Relaxed structures: Fm-3m Ni(100) on Pnma NiSi(001)

6 cells of Ni(100) on 2 of NiSi(001), with [001] along [010]; the film is strained by −1.8% and −4.0% in the plane and +3.2% along its normal. The learned potential PET-MAD placed the film on the substrate, for up to three pairs of terminations. DFT then relaxed up to 6 Å on each side of the interface, with the rest of the substrate held and the rest of the film rigid, and the same atoms of each slab alone.

The interface (Ni62Si20), relaxed in r2SCAN+rVV10:
82
Lattice="3.3285 0 0 0 10.218 0 0 0 38.4" pbc="T T F"
Si 2.498 0.936 6.789
Si 2.498 6.045 6.789
Ni 0.832 2.421 7.205
Ni 0.832 7.53 7.205
Ni 0.833 5.022 7.868
Ni 0.833 10.131 7.868
Si 2.496 3.463 8.343
Si 2.496 8.572 8.343
Si 0.832 1.612 9.36
Si 0.832 6.721 9.36
Ni 2.496 0.024 9.915
Ni 2.496 5.133 9.915
Ni 2.496 2.599 10.576
Ni 2.496 7.708 10.576
Si 0.833 4.193 11.173
Si 0.833 9.302 11.173
Si 2.496 0.914 12.087
Si 2.496 6.023 12.087
Ni 0.832 2.513 12.676
Ni 0.832 7.622 12.676
Ni 0.832 5.068 13.358
Ni 0.832 10.177 13.358
Si 2.496 3.469 13.947
Si 2.496 8.578 13.947
Si 0.832 1.643 14.912
Si 0.832 6.734 14.876
Ni 2.497 0.072 15.468
Ni 2.497 5.093 15.457
Ni 2.497 7.737 16.039
Ni 2.497 2.539 16.258
Si 0.832 9.385 16.713
Si 0.833 4.129 16.841
Si 2.497 6.036 17.516
Si 2.497 0.865 17.918
Ni 0.833 7.591 17.936
Ni 0.832 2.499 18.517
Ni 0.833 5.369 18.886
Ni 0.832 9.892 18.951
Si 2.497 7.941 19.333
Si 2.497 3.943 19.387
Ni 2.497 5.873 20.783
Ni 0.833 7.613 20.785
Ni 2.497 2.344 20.867
Ni 0.833 4.082 20.937
Ni 2.497 9.425 20.915
Ni 0.833 0.815 20.988
Ni 0.833 5.893 22.609
Ni 2.497 7.593 22.643
Ni 0.833 2.472 22.712
Ni 2.497 4.175 22.696
Ni 0.833 9.296 22.675
Ni 2.497 0.778 22.751
Ni 2.497 5.892 24.428
Ni 0.833 7.581 24.437
Ni 0.833 0.768 24.482
Ni 2.497 2.493 24.476
Ni 0.833 4.201 24.464
Ni 2.497 9.275 24.47
Ni 2.497 0.777 26.247
Ni 0.833 2.48 26.247
Ni 2.497 4.183 26.247
Ni 0.833 5.886 26.247
Ni 2.497 7.589 26.247
Ni 0.833 9.292 26.247
Ni 0.833 0.777 28.038
Ni 2.497 2.48 28.038
Ni 0.833 4.183 28.038
Ni 2.497 5.886 28.038
Ni 0.833 7.589 28.038
Ni 2.497 9.292 28.038
Ni 2.497 0.777 29.828
Ni 0.833 2.48 29.828
Ni 2.497 4.183 29.828
Ni 0.833 5.886 29.828
Ni 2.497 7.589 29.828
Ni 0.833 9.292 29.828
Ni 0.833 0.777 31.619
Ni 2.497 2.48 31.619
Ni 0.833 4.183 31.619
Ni 2.497 5.886 31.619
Ni 0.833 7.589 31.619
Ni 2.497 9.292 31.619

The strained slab of Fm-3m Ni(100) alone (Ni42), relaxed in r2SCAN+rVV10:
42
Lattice="3.3285 0 0 0 10.218 0 0 0 24" pbc="T T F"
Ni 0.833 0.772 6.666
Ni 2.497 2.475 6.666
Ni 0.833 4.178 6.666
Ni 2.497 5.881 6.666
Ni 0.833 7.584 6.666
Ni 2.497 9.287 6.666
Ni 2.497 0.772 8.406
Ni 0.833 2.475 8.406
Ni 2.497 4.178 8.406
Ni 0.833 5.881 8.406
Ni 2.497 7.584 8.406
Ni 0.833 9.287 8.406
Ni 0.833 0.772 10.209
Ni 2.497 2.475 10.209
Ni 0.833 4.178 10.209
Ni 2.497 5.881 10.209
Ni 0.833 7.584 10.209
Ni 2.497 9.287 10.209
Ni 2.497 0.772 12
Ni 0.833 2.475 12
Ni 2.497 4.178 12
Ni 0.833 5.881 12
Ni 2.497 7.584 12
Ni 0.833 9.287 12
Ni 0.833 0.772 13.79
Ni 2.497 2.475 13.79
Ni 0.833 4.178 13.79
Ni 2.497 5.881 13.79
Ni 0.833 7.584 13.79
Ni 2.497 9.287 13.79
Ni 2.497 0.772 15.581
Ni 0.833 2.475 15.581
Ni 2.497 4.178 15.581
Ni 0.833 5.881 15.581
Ni 2.497 7.584 15.581
Ni 0.833 9.287 15.581
Ni 0.833 0.772 17.371
Ni 2.497 2.475 17.371
Ni 0.833 4.178 17.371
Ni 2.497 5.881 17.371
Ni 0.833 7.584 17.371
Ni 2.497 9.287 17.371
